Relaxed structures from a DFT study of the reaction SiCl2(g) → SiCl2* (addition to dangling bonds; the Si atom bridges the two sites) at an atom of a step's edge and the lower terrace's nearest (bare C and bare Si) on otherwise H-covered 4H-SiC(0001) with bilayer steps

They can include metastable forms and reference structures, such as a clean host or a free molecule. Learned potentials proposed many of the starting structures, and made any amorphous part.

A slab (C80Cl2H62Si81), relaxed in r2SCAN+rVV10 with the first 96 atoms held:
225
Lattice="12.2996 0 0 0 21.3035 0 0 0 22.5" pbc="T T F"
H 0 1.775 6
H 3.075 1.775 6
H 6.15 1.775 6
H 9.225 1.775 6
H 1.537 4.438 6
H 4.612 4.438 6
H 7.687 4.438 6
H 10.762 4.438 6
H 0 7.101 6
H 3.075 7.101 6
H 6.15 7.101 6
H 9.225 7.101 6
H 1.537 9.764 6
H 4.612 9.764 6
H 7.687 9.764 6
H 10.762 9.764 6
H 0 12.427 6
H 3.075 12.427 6
H 6.15 12.427 6
H 9.225 12.427 6
H 1.537 15.09 6
H 4.612 15.09 6
H 7.687 15.09 6
H 10.762 15.09 6
H 0 17.753 6
H 3.075 17.753 6
H 6.15 17.753 6
H 9.225 17.753 6
H 1.537 20.416 6
H 4.612 20.416 6
H 7.687 20.416 6
H 10.762 20.416 6
C 0 1.775 7.08
C 3.075 1.775 7.08
C 6.15 1.775 7.08
C 9.225 1.775 7.08
C 1.537 4.438 7.08
C 4.612 4.438 7.08
C 7.687 4.438 7.08
C 10.762 4.438 7.08
C 0 7.101 7.08
C 3.075 7.101 7.08
C 6.15 7.101 7.08
C 9.225 7.101 7.08
C 1.537 9.764 7.08
C 4.612 9.764 7.08
C 7.687 9.764 7.08
C 10.762 9.764 7.08
C 0 12.427 7.08
C 3.075 12.427 7.08
C 6.15 12.427 7.08
C 9.225 12.427 7.08
C 1.537 15.09 7.08
C 4.612 15.09 7.08
C 7.687 15.09 7.08
C 10.762 15.09 7.08
C 0 17.753 7.08
C 3.075 17.753 7.08
C 6.15 17.753 7.08
C 9.225 17.753 7.08
C 1.537 20.416 7.08
C 4.612 20.416 7.08
C 7.687 20.416 7.08
C 10.762 20.416 7.08
Si 0 0 7.707
Si 3.075 0 7.707
Si 6.15 0 7.707
Si 9.225 0 7.707
Si 1.537 2.663 7.707
Si 4.612 2.663 7.707
Si 7.687 2.663 7.707
Si 10.762 2.663 7.707
Si 0 5.326 7.707
Si 3.075 5.326 7.707
Si 6.15 5.326 7.707
Si 9.225 5.326 7.707
Si 1.537 7.989 7.707
Si 4.612 7.989 7.707
Si 7.687 7.989 7.707
Si 10.762 7.989 7.707
Si 0 10.652 7.707
Si 3.075 10.652 7.707
Si 6.15 10.652 7.707
Si 9.225 10.652 7.707
Si 1.537 13.315 7.707
Si 4.612 13.315 7.707
Si 7.687 13.315 7.707
Si 10.762 13.315 7.707
Si 0 15.978 7.707
Si 3.075 15.978 7.707
Si 6.15 15.978 7.707
Si 9.225 15.978 7.707
Si 1.537 18.641 7.707
Si 4.612 18.641 7.707
Si 7.687 18.641 7.707
Si 10.762 18.641 7.707
C 3.073 0.01 9.547
C 6.148 0.011 9.547
C 9.222 0.01 9.547
C 12.298 0.008 9.547
C 1.533 2.652 9.578
C 4.609 2.656 9.579
C 7.682 2.658 9.58
C 10.757 2.651 9.578
C 3.068 5.299 9.599
C 6.142 5.311 9.607
C 9.217 5.302 9.602
C 12.29 5.294 9.598
C 1.524 7.954 9.588
C 4.601 7.975 9.609
C 7.677 7.975 9.604
C 10.751 7.969 9.602
C 3.06 10.629 9.596
C 6.137 10.636 9.594
C 9.215 10.647 9.607
C 12.287 10.642 9.602
C 4.637 13.321 9.588
C 7.714 13.328 9.574
C 10.78 13.319 9.595
C 0.011 15.988 9.601
C 3.082 15.992 9.601
C 6.156 15.995 9.601
C 9.232 15.995 9.601
C 4.614 18.679 9.65
C 1.583 13.297 9.664
C 1.54 18.677 9.65
C 7.689 18.679 9.65
C 10.765 18.677 9.65
Si 6.185 12.427 10.149
Si 3.071 1.761 10.172
Si 6.145 1.763 10.173
Si 9.218 1.762 10.173
Si 12.295 1.759 10.172
Si 1.53 4.403 10.229
Si 4.606 4.409 10.232
Si 7.677 4.412 10.233
Si 10.751 4.402 10.229
Si 3.061 7.066 10.227
Si 6.136 7.085 10.244
Si 9.211 7.072 10.235
Si 12.284 7.06 10.229
Si 1.511 9.723 10.215
Si 10.747 9.745 10.242
Si 4.587 9.751 10.238
Si 7.673 9.751 10.241
Si 0.011 12.418 10.226
Si 9.237 12.431 10.202
Si 1.551 15.1 10.235
Si 4.621 15.099 10.214
Si 7.695 15.1 10.212
Si 10.77 15.099 10.215
Si 0.004 17.769 10.245
Si 3.078 17.772 10.245
Si 6.152 17.773 10.246
Si 9.227 17.773 10.246
Si 3.166 12.379 10.288
Si 1.536 20.5 10.259
Si 4.611 20.501 10.259
Si 7.684 20.501 10.259
Si 10.76 20.5 10.259
H 6.247 12.44 11.613
H 12.271 12.431 11.717
H 9.224 12.473 11.693
H 1.55 15.133 11.726
H 4.612 15.078 11.705
H 7.69 15.076 11.701
H 10.769 15.091 11.705
H 0.002 17.732 11.736
H 3.078 17.734 11.737
H 6.151 17.736 11.737
H 9.226 17.736 11.737
C 3.068 1.598 12.048
C 6.141 1.601 12.049
C 9.212 1.6 12.049
C 12.291 1.595 12.048
C 1.524 4.301 12.116
C 4.599 4.315 12.12
C 7.663 4.323 12.122
C 10.741 4.298 12.116
C 3.049 7.007 12.109
C 9.194 7.009 12.122
C 12.265 6.978 12.114
C 6.103 7.068 12.137
C 1.466 9.594 12.067
C 10.722 9.638 12.116
C 7.642 9.676 12.118
C 4.5 9.804 12.147
Si 1.531 0.529 12.349
Si 4.606 0.53 12.349
Si 7.677 0.53 12.349
Si 10.751 0.531 12.349
H 1.389 10.604 12.475
H 7.683 10.7 12.518
H 10.746 10.65 12.544
Si 3.998 11.607 12.603
Si 3.063 3.376 12.72
Si 6.133 3.38 12.722
Si 9.202 3.379 12.721
Si 12.284 3.372 12.719
Si 1.513 6.093 12.73
Si 4.586 6.114 12.736
Si 7.647 6.128 12.741
Si 10.729 6.087 12.733
Si 12.249 8.748 12.734
Si 3.009 8.781 12.738
Si 9.177 8.788 12.75
Si 6.071 8.887 12.77
H 1.531 21.213 13.7
H 4.606 21.213 13.7
H 7.677 21.213 13.701
H 10.751 21.215 13.701
Cl 5.468 12.486 13.803
Cl 2.493 11.843 14.052
H 3.062 3.362 14.21
H 6.132 3.362 14.212
H 9.203 3.364 14.211
H 12.285 3.361 14.209
H 1.519 6.107 14.221
H 4.573 6.116 14.227
H 7.653 6.127 14.232
H 10.733 6.097 14.224
H 3.014 8.755 14.224
H 9.178 8.79 14.24
H 12.28 8.768 14.223
H 6.065 8.871 14.256
